Relaxed structures from a DFT study of Si substituting for Ni at the Σ5 (210)[001] symmetric tilt grain boundary in CsCl-type NiAl

They can include metastable forms and reference structures, such as a clean host or a free molecule. Learned potentials proposed many of the starting structures, and made any amorphous part.

A slab (Al88Ni87Si), relaxed in r2SCAN with the first 24 atoms held:
176
Lattice="5.7275 6.4036 0 -5.7275 6.4036 0 0 0 40.62" pbc="T T F"
Ni -2.148 4.039 18.481
Ni 0.717 4.04 18.481
Ni 3.581 4.039 18.481
Ni 0.717 10.443 18.481
Al -0.716 2.218 19.343
Al -3.579 8.622 19.343
Al -0.715 8.622 19.343
Al 2.149 8.622 19.343
Ni -5.011 6.712 19.749
Ni -2.147 6.712 19.749
Ni 0.717 6.712 19.749
Ni 3.58 6.712 19.749
Al -2.148 4.391 20.841
Al 0.717 4.391 20.841
Al 3.581 4.391 20.841
Al 0.717 10.795 20.841
Ni -3.579 6.17 21.699
Ni -0.716 6.17 21.699
Ni 2.149 6.17 21.699
Ni 5.013 6.17 21.699
Al 0.717 1.718 21.979
Al -2.147 8.121 21.979
Al 0.717 8.121 21.979
Al 3.58 8.121 21.979
Al -0.721 1.967 6.499
Al -3.585 8.37 6.498
Al -0.721 8.37 6.499
Al 2.142 8.37 6.499
Ni -5.017 6.618 7.209
Ni -2.153 6.618 7.209
Ni 0.71 6.618 7.209
Ni 3.574 6.619 7.209
Al -3.585 4.709 7.62
Al -0.721 4.709 7.62
Al 2.142 4.71 7.62
Al -0.721 11.113 7.62
Ni -2.153 2.816 8.29
Ni 0.711 2.816 8.29
Ni -2.153 9.22 8.29
Ni 0.71 9.22 8.29
Al -0.721 0.849 9.042
Al -3.584 7.253 9.042
Al -0.721 7.253 9.042
Al 2.143 7.253 9.042
Ni -2.152 5.292 9.627
Ni 0.712 5.292 9.627
Ni 3.576 5.292 9.627
Ni 0.712 11.695 9.627
Al -0.719 3.387 10.252
Al 2.144 3.387 10.252
Al -0.719 9.79 10.252
Al 2.144 9.79 10.252
Ni 0.713 1.476 10.947
Ni -2.151 7.88 10.948
Ni 0.712 7.88 10.947
Ni 3.576 7.88 10.947
Al -3.582 5.948 11.554
Al -0.719 5.948 11.554
Al 2.145 5.948 11.554
Al 5.009 5.948 11.554
Ni -2.15 4.03 12.175
Ni 0.714 4.03 12.176
Ni 3.578 4.03 12.176
Ni 0.714 10.434 12.176
Al -0.718 2.106 12.847
Al -3.582 8.51 12.847
Al -0.718 8.51 12.847
Al 2.146 8.509 12.847
Ni -5.013 6.575 13.492
Ni -2.149 6.575 13.492
Ni 0.715 6.575 13.492
Ni 3.579 6.575 13.492
Al -3.581 4.659 14.109
Al -0.717 4.659 14.109
Al 2.147 4.659 14.109
Al -0.717 11.062 14.109
Ni -2.148 2.73 14.759
Ni 0.715 2.73 14.759
Ni -2.148 9.133 14.76
Ni 0.715 9.133 14.76
Al -0.716 0.829 15.414
Al -3.58 7.232 15.414
Al -0.716 7.232 15.414
Al 2.147 7.232 15.414
Ni -2.148 5.319 16.037
Ni 0.716 5.319 16.038
Ni 3.58 5.319 16.038
Ni 0.716 11.723 16.038
Al -0.716 3.388 16.643
Al 2.148 3.388 16.643
Al -0.716 9.792 16.643
Al 2.148 9.792 16.642
Ni 0.716 1.502 17.354
Ni -2.148 7.906 17.354
Ni 0.716 7.906 17.354
Ni 3.58 7.906 17.354
Al -3.579 5.963 17.973
Al -0.716 5.962 17.973
Al 2.148 5.963 17.973
Al 5.012 5.962 17.974
Ni -0.715 3.608 22.731
Ni 2.151 3.609 22.729
Ni -0.715 10.016 22.729
Ni 2.148 10.012 22.728
Al -2.147 5.532 23.483
Al 0.716 5.532 23.482
Al 3.58 5.536 23.483
Al 0.717 11.94 23.483
Ni -0.715 1.114 24.016
Ni -3.574 7.516 24.014
Ni -0.716 7.514 24.011
Ni 2.142 7.516 24.014
Al -2.152 2.986 24.668
Al 0.721 2.986 24.669
Al -2.143 9.393 24.668
Al 0.711 9.393 24.668
Ni -3.581 4.884 25.365
Ni -0.716 4.872 25.358
Ni 2.148 4.885 25.364
Ni -0.716 11.297 25.366
Al -5.004 6.83 25.956
Al -2.142 6.819 25.961
Al 0.708 6.819 25.961
Al 3.571 6.83 25.956
Ni -0.716 2.331 26.572
Ni -3.562 8.734 26.575
Ni -0.717 8.723 26.573
Ni 2.129 8.733 26.575
Al -2.155 4.25 27.266
Al 0.721 4.251 27.266
Al 3.586 4.252 27.271
Al 0.707 10.655 27.271
Ni -3.571 6.185 27.896
Ni -0.718 6.17 27.912
Ni 2.136 6.187 27.895
Ni 5.01 6.2 27.873
Al 0.733 1.717 28.495
Al -2.129 8.107 28.526
Al 0.693 8.107 28.525
Al 3.559 8.121 28.495
Ni -0.718 3.623 29.172
Ni 2.161 3.619 29.191
Ni -0.719 10.025 29.216
Ni 2.129 10.023 29.192
Al -2.152 5.539 29.835
Al 0.715 5.539 29.834
Al 3.586 5.543 29.797
Al 0.704 11.947 29.798
Ni -0.719 1.103 30.343
Ni -3.567 7.473 30.412
Ni 2.128 7.475 30.411
Ni -0.719 7.445 30.507
Al -2.136 3.011 31.109
Al 0.696 3.01 31.109
Al -2.152 9.367 31.124
Al 0.712 9.368 31.125
Ni -3.618 4.901 31.727
Ni 2.178 4.901 31.725
Ni -0.719 4.93 31.759
Ni -0.721 11.308 31.775
Al -5.046 6.89 32.228
Al 3.604 6.891 32.228
Al -2.232 6.838 32.464
Al 0.791 6.839 32.464
Ni -0.719 2.358 33.043
Ni 2.075 2.362 32.965
Ni -0.721 8.694 32.977
Ni 2.212 8.766 32.965
Al 3.58 4.094 33.711
Al -2.201 4.311 33.729
Al 0.76 4.311 33.729
Al 0.704 10.498 33.711
Ni -3.984 6.16 34.125
Ni -0.721 6.162 34.138
Ni 2.542 6.16 34.125
Si 5.004 6.257 34.289

A slab (Al88Ni87Si), relaxed in r2SCAN with the first 24 atoms held:
176
Lattice="5.7275 6.4036 0 -5.7275 6.4036 0 0 0 40.62" pbc="T T F"
Ni -2.148 4.039 18.481
Ni 0.717 4.04 18.481
Ni 3.581 4.039 18.481
Ni 0.717 10.443 18.481
Al -0.716 2.218 19.343
Al -3.579 8.622 19.343
Al -0.715 8.622 19.343
Al 2.149 8.622 19.343
Ni -5.011 6.712 19.749
Ni -2.147 6.712 19.749
Ni 0.717 6.712 19.749
Ni 3.58 6.712 19.749
Al -2.148 4.391 20.841
Al 0.717 4.391 20.841
Al 3.581 4.391 20.841
Al 0.717 10.795 20.841
Ni -3.579 6.17 21.699
Ni -0.716 6.17 21.699
Ni 2.149 6.17 21.699
Ni 5.013 6.17 21.699
Al 0.717 1.718 21.979
Al -2.147 8.121 21.979
Al 0.717 8.121 21.979
Al 3.58 8.121 21.979
Al -0.721 1.968 6.499
Al -3.585 8.372 6.499
Al -0.721 8.372 6.499
Al 2.142 8.372 6.499
Ni -5.017 6.62 7.209
Ni -2.153 6.62 7.209
Ni 0.71 6.62 7.209
Ni 3.574 6.62 7.209
Al -3.585 4.711 7.62
Al -0.721 4.711 7.62
Al 2.142 4.711 7.62
Al -0.721 11.114 7.62
Ni -2.154 2.818 8.29
Ni 0.71 2.818 8.29
Ni -2.153 9.221 8.29
Ni 0.71 9.221 8.29
Al -0.721 0.851 9.042
Al -3.584 7.254 9.042
Al -0.721 7.254 9.042
Al 2.143 7.254 9.042
Ni -2.152 5.293 9.627
Ni 0.712 5.293 9.627
Ni 3.576 5.293 9.627
Ni 0.712 11.697 9.627
Al -0.72 3.388 10.252
Al 2.144 3.388 10.252
Al -0.719 9.791 10.252
Al 2.144 9.791 10.252
Ni 0.712 1.477 10.948
Ni -2.151 7.881 10.947
Ni 0.712 7.881 10.948
Ni 3.576 7.881 10.948
Al -3.583 5.949 11.554
Al -0.719 5.949 11.554
Al 2.145 5.949 11.554
Al 5.009 5.949 11.554
Ni -2.15 4.031 12.176
Ni 0.714 4.031 12.175
Ni 3.578 4.031 12.176
Ni 0.714 10.434 12.176
Al -0.718 2.107 12.847
Al -3.582 8.51 12.847
Al -0.718 8.51 12.847
Al 2.146 8.51 12.847
Ni -5.013 6.576 13.492
Ni -2.149 6.576 13.492
Ni 0.715 6.576 13.492
Ni 3.579 6.576 13.492
Al -3.581 4.659 14.109
Al -0.717 4.659 14.109
Al 2.147 4.66 14.109
Al -0.717 11.063 14.109
Ni -2.148 2.73 14.76
Ni 0.715 2.73 14.76
Ni -2.149 9.134 14.76
Ni 0.715 9.134 14.759
Al -0.716 0.829 15.415
Al -3.58 7.233 15.415
Al -0.716 7.232 15.414
Al 2.147 7.232 15.414
Ni -2.148 5.319 16.037
Ni 0.716 5.319 16.038
Ni 3.58 5.32 16.037
Ni 0.716 11.723 16.038
Al -0.716 3.389 16.643
Al 2.148 3.389 16.643
Al -0.715 9.792 16.643
Al 2.148 9.792 16.643
Ni 0.716 1.502 17.355
Ni -2.147 7.906 17.354
Ni 0.716 7.905 17.354
Ni 3.58 7.906 17.353
Al -3.579 5.962 17.973
Al -0.716 5.962 17.973
Al 2.148 5.962 17.973
Al 5.012 5.962 17.974
Ni -0.714 3.609 22.729
Ni 2.148 3.611 22.73
Ni -0.715 10.013 22.73
Ni 2.15 10.013 22.729
Al -2.148 5.535 23.485
Al 0.717 5.536 23.485
Al 3.582 5.536 23.485
Al 0.716 11.939 23.483
Ni -0.714 1.117 24.012
Ni -3.58 7.52 24.01
Ni -0.718 7.517 24.008
Ni 2.149 7.519 24.012
Al -2.146 2.992 24.671
Al 0.716 2.994 24.672
Al -2.147 9.395 24.671
Al 0.715 9.393 24.669
Ni -3.584 4.884 25.364
Ni -0.719 4.897 25.375
Ni 2.151 4.89 25.371
Ni -0.712 11.289 25.369
Al -5.011 6.831 25.958
Al -2.155 6.833 25.956
Al 0.714 6.833 25.955
Al 3.586 6.832 25.956
Ni -0.712 2.336 26.582
Ni -3.582 8.741 26.58
Ni -0.719 8.74 26.579
Ni 2.147 8.737 26.576
Al -2.157 4.255 27.271
Al 0.717 4.256 27.273
Al 3.586 4.255 27.276
Al 0.713 10.657 27.276
Ni -3.585 6.195 27.894
Ni -0.731 6.196 27.888
Ni 2.155 6.193 27.874
Ni 5.02 6.193 27.893
Al 0.724 1.712 28.527
Al -2.161 8.119 28.513
Al 0.714 8.112 28.507
Al 3.583 8.114 28.51
Ni -0.725 3.617 29.186
Ni 2.162 3.625 29.202
Ni -0.714 10.02 29.22
Ni 2.132 10.016 29.196
Al -2.164 5.541 29.822
Al 0.711 5.542 29.781
Al 3.58 5.551 29.809
Al 0.727 11.953 29.818
Ni -0.714 1.057 30.432
Ni -0.738 7.461 30.386
Ni 2.149 7.477 30.403
Ni -3.563 7.474 30.465
Al -2.148 2.992 31.102
Al 0.694 3 31.09
Al -2.121 9.386 31.163
Al 0.7 9.378 31.159
Ni -3.593 4.89 31.749
Ni -0.729 4.932 31.723
Ni 2.138 4.91 31.699
Ni -0.705 11.329 31.71
Al 0.699 6.847 32.247
Al -5.022 6.867 32.385
Al 3.578 6.871 32.375
Al -2.105 6.952 32.431
Ni 2.051 2.401 32.946
Ni -0.723 2.396 32.98
Ni 2.213 8.78 33.04
Al -2.129 4.301 33.724
Al 0.718 4.264 33.747
Al 3.521 4.273 33.662
Al 0.72 10.62 33.764
Ni 5.005 6.084 34.099
Ni -3.573 6.187 34.11
Ni -0.626 6.228 34.145
Ni 2.041 6.283 34.098
Si 0.617 8.061 34.517
